Relaxed structures: Pm-3m LaZn(110) on F-43m GaSb(110)

4 cells of LaZn(110) on 3 of GaSb(110), with [001] along [1-1-2]; the film is strained by +0.1% and +0.1% in the plane and +0.0% along its normal. The learned potential PET-MAD placed the film on the substrate, for up to three pairs of terminations. DFT then relaxed up to 6 Å on each side of the interface, with the rest of the substrate held and the rest of the film rigid, and the same atoms of each slab alone.

The interface (33 Ga, 20 La, 33 Sb and 20 Zn atoms), relaxed in r2SCAN+rVV10:
106
Lattice="4.3202 6.1097 0 -8.6404 6.1097 0 0 0 48" pbc="T T F"
Sb -2.166 1.736 6.639
Sb -6.486 7.846 6.639
Sb -2.166 7.846 6.639
Ga -0.007 0.458 7.419
Ga -4.328 6.568 7.419
Ga -0.007 6.568 7.419
Ga -2.155 3.026 8.977
Ga -6.476 9.136 8.977
Ga -2.156 9.136 8.977
Sb -4.317 4.568 9.104
Sb 0.003 4.568 9.104
Sb -4.317 10.677 9.104
Ga 0.003 0.015 11.247
Sb -2.157 1.552 11.212
Ga -4.317 6.124 11.247
Ga 0.003 6.124 11.247
Sb -6.477 7.662 11.212
Sb -2.157 7.662 11.212
Ga -2.16 3.055 13.393
Ga 2.16 3.055 13.393
Sb -4.32 4.582 13.393
Sb 0 4.582 13.393
Ga -2.16 9.165 13.393
Sb -4.32 10.692 13.393
Ga 0 0 15.553
Sb -2.16 1.527 15.553
Ga -4.32 6.11 15.553
Ga 0 6.11 15.553
Sb -6.48 7.637 15.553
Sb -2.16 7.637 15.553
Ga -2.16 3.055 17.713
Ga 2.16 3.055 17.713
Sb -4.32 4.582 17.713
Sb 0 4.582 17.713
Ga -2.16 9.165 17.713
Sb -4.32 10.692 17.713
Ga 0 0 19.873
Sb -2.16 1.527 19.873
Ga -4.32 6.11 19.873
Ga 0 6.11 19.873
Sb -6.48 7.637 19.873
Sb -2.16 7.637 19.873
Ga -2.16 3.055 22.034
Ga 2.16 3.055 22.034
Sb -4.32 4.582 22.034
Sb 0 4.582 22.034
Ga -2.16 9.165 22.034
Sb -4.32 10.692 22.034
Ga -4.396 6.156 24.147
Sb 2.191 7.614 24.13
Ga 0.013 6.127 24.206
Sb -6.562 7.644 24.207
Sb -2.199 7.616 24.179
Ga -4.347 12.14 24.247
Ga -2.13 3.22 26.093
Sb -4.404 4.521 26.198
Ga -2.3 9.168 26.304
Sb 0.052 4.68 26.456
Ga -6.529 9.02 26.471
Sb -4.46 10.696 26.488
Sb -2.216 2.009 28.378
Sb -2.38 7.606 28.449
Ga -4.152 5.555 28.575
Sb -6.523 7.224 28.568
Ga 0.025 6.372 28.653
Ga 3.928 5.917 28.856
La 0.339 3.493 29.902
La -1.891 10.066 30.534
Zn -2.985 4.253 30.801
Zn -1.241 6.444 30.929
Zn -5.111 10.421 30.982
La -4.409 7.256 31.08
La 1.939 6.901 31.17
Zn -7.802 6.701 31.261
La -1.755 5.051 33.512
La -6.597 8.586 33.533
La -0.132 8.553 33.513
Zn -5.031 5.582 33.618
Zn -1.048 1.923 33.703
Zn -3.21 8.075 33.745
Zn 1.402 5.496 33.762
La -3.866 11.153 33.771
Zn -3.291 3.907 36.286
La -0.051 3.907 36.286
Zn -7.611 6.962 36.286
La -4.371 6.962 36.286
Zn -1.131 6.962 36.286
La 2.109 6.962 36.286
Zn -5.451 10.016 36.286
La -2.211 10.016 36.286
La -2.211 5.426 38.838
La -6.531 8.481 38.838
La -0.05 8.481 38.838
La -4.371 11.536 38.838
Zn -1.126 2.377 39.008
Zn -5.446 5.431 39.008
Zn 1.034 5.432 39.008
Zn -3.286 8.486 39.008
Zn -3.272 3.894 41.389
Zn -7.593 6.949 41.389
Zn -1.112 6.949 41.389
Zn -5.433 10.004 41.389
La -0.036 3.896 41.518
La -4.356 6.951 41.518
La 2.124 6.951 41.518
La -2.196 10.006 41.518

The strained slab of Pm-3m LaZn(110) alone (20 La and 20 Zn atoms), relaxed in r2SCAN+rVV10:
40
Lattice="4.3202 6.1097 0 -8.6404 6.1097 0 0 0 24" pbc="T T F"
Zn -3.448 3.784 6.845
La -0.205 3.784 6.817
Zn -7.747 6.846 6.844
La -4.513 6.84 6.806
Zn -1.282 6.836 6.846
La 1.968 6.839 6.802
Zn -5.608 9.883 6.838
La -2.364 9.893 6.818
Zn -1.294 2.246 9.285
Zn -5.602 5.33 9.28
Zn 0.878 5.33 9.279
Zn -3.453 8.357 9.286
La -2.361 5.304 9.367
La -6.695 8.373 9.37
La -0.214 8.374 9.361
La -4.52 11.414 9.359
Zn -3.442 3.786 11.977
La -0.202 3.786 11.977
Zn -7.762 6.841 11.977
La -4.522 6.841 11.977
Zn -1.282 6.841 11.977
La 1.959 6.841 11.977
Zn -5.602 9.896 11.977
La -2.362 9.896 11.977
La -2.361 5.306 14.529
La -6.682 8.36 14.529
La -0.201 8.36 14.529
La -4.521 11.415 14.529
Zn -1.277 2.256 14.699
Zn -5.597 5.311 14.699
Zn 0.884 5.311 14.699
Zn -3.437 8.366 14.699
Zn -3.423 3.773 17.081
Zn -7.743 6.828 17.081
Zn -1.263 6.828 17.081
Zn -5.583 9.883 17.081
La -0.186 3.775 17.21
La -4.507 6.83 17.21
La 1.974 6.83 17.21
La -2.347 9.885 17.21
